Relaxed surfaces of ZnBe2Te3 (Imm2)

Miller indices refer to the conventional cell with roughly a = 12.3 Å, b = 4.1 Å, c = 5.8 Å. A slab's termination, or an adsorbate's site, needn't be the most stable one. Unless it was free, the lattice is the bulk crystal's, which may come from another functional.

A (100) slab (6 Be, 9 Te and 3 Zn atoms), relaxed in r2SCAN with the first 6 atoms held:
18
Lattice="4.0994 0 0 0 5.8229 0 0 0 30.6442" pbc="T T F"
Be 2.05 2.901 13.284
Te 0 1.518 13.362
Te 2.05 4.43 15.203
Be 0 5.813 15.28
Te 0 1.284 17.36
Zn 2.05 2.911 17.36
Te 2.05 4.337 7.085
Be 0 5.439 7.659
Te 0 1.525 9.063
Be 2.05 2.905 9.075
Te 2.05 4.181 11.193
Zn 0 5.81 11.225
Be 0 5.811 19.425
Te 2.05 4.419 19.532
Te 0 1.533 21.341
Be 2.05 2.923 21.52
Zn 0 5.385 23.001
Te 2.05 4.043 23.697

A (010) slab (12 Be, 18 Te and 6 Zn atoms), relaxed in r2SCAN:
36
Lattice="5.8229 0 0 0 12.309 0 0 0 24.5085" pbc="T T F"
Te 1.278 6.154 6.878
Te 1.545 2.208 7.023
Te 1.545 10.101 7.023
Zn 0.343 0 7.587
Be 0.301 4.13 7.658
Be 0.301 8.179 7.658
Te 4.104 0 9.136
Be 2.811 2.089 9.121
Zn 2.781 6.154 9.05
Be 2.811 10.22 9.121
Te 4.337 4.019 9.233
Te 4.337 8.29 9.233
Zn 5.733 0 11.225
Te 1.444 2.157 11.202
Te 1.227 6.154 11.208
Te 1.444 10.152 11.202
Be 5.735 4.088 11.276
Be 5.735 8.221 11.276
Be 2.824 2.067 13.233
Be 2.824 10.242 13.233
Te 4.139 0 13.301
Te 4.356 3.998 13.306
Zn 2.821 6.154 13.283
Te 4.356 8.311 13.306
Te 1.426 2.136 15.275
Te 1.426 10.173 15.275
Be 5.722 4.066 15.388
Te 1.192 6.154 15.373
Be 5.722 8.243 15.388
Zn 5.692 0 15.458
Be 3.212 2.025 16.851
Zn 3.255 6.154 16.922
Be 3.212 10.284 16.851
Te 4.456 3.947 17.486
Te 4.456 8.362 17.486
Te 4.19 0 17.63

A (100) slab (6 Be, 9 Te and 3 Zn atoms), relaxed in r2SCAN:
18
Lattice="4.0994 0 0 0 5.8229 0 0 0 30.8833" pbc="T T F"
Te 2.05 4.403 6.986
Be 0 5.438 7.685
Zn 2.05 2.99 9.212
Te 0 1.352 9.31
Be 0 0.041 11.389
Te 2.05 4.474 11.43
Te 0 1.571 13.293
Be 2.05 2.952 13.357
Zn 0 0.047 15.442
Te 2.05 4.245 15.442
Be 2.05 2.952 17.526
Te 0 1.571 17.59
Be 0 0.041 19.494
Te 2.05 4.474 19.454
Te 0 1.352 21.574
Zn 2.05 2.99 21.671
Be 0 5.438 23.198
Te 2.05 4.403 23.897

A (312) slab (10 Be, 15 Te and 5 Zn atoms), relaxed in r2SCAN with the first 6 atoms held:
30
Lattice="7.1103 0 0 0.0208 10.0562 0 0 0 22.6968" pbc="T T F"
Te 6.004 5.958 11.239
Be 3.552 10.055 11.339
Te 3.44 2.471 11.352
Zn 5.929 3.345 11.36
Be 1.223 6.703 11.367
Te 1.266 9.174 11.457
Te 1.272 9.34 6.91
Te 5.706 5.897 7.123
Te 3.522 2.571 7.234
Be 3.255 0.25 7.745
Zn 0.897 6.917 7.679
Be 5.587 3.614 7.783
Te 0.084 2.579 9.187
Be 4.743 6.702 9.236
Zn 0.097 10 9.188
Be 2.408 3.362 9.278
Te 4.678 9.181 9.302
Te 2.459 5.823 9.425
Te 4.828 9.297 13.299
Te 2.293 5.798 13.38
Te 0.074 2.436 13.511
Be 2.374 3.332 13.457
Zn 4.791 6.677 13.48
Be 0.051 10.013 13.478
Be 0.848 6.852 14.947
Zn 3.177 0.276 15.002
Be 5.656 3.565 14.956
Te 3.501 2.758 15.567
Te 0.986 9.148 15.581
Te 5.961 5.809 15.681
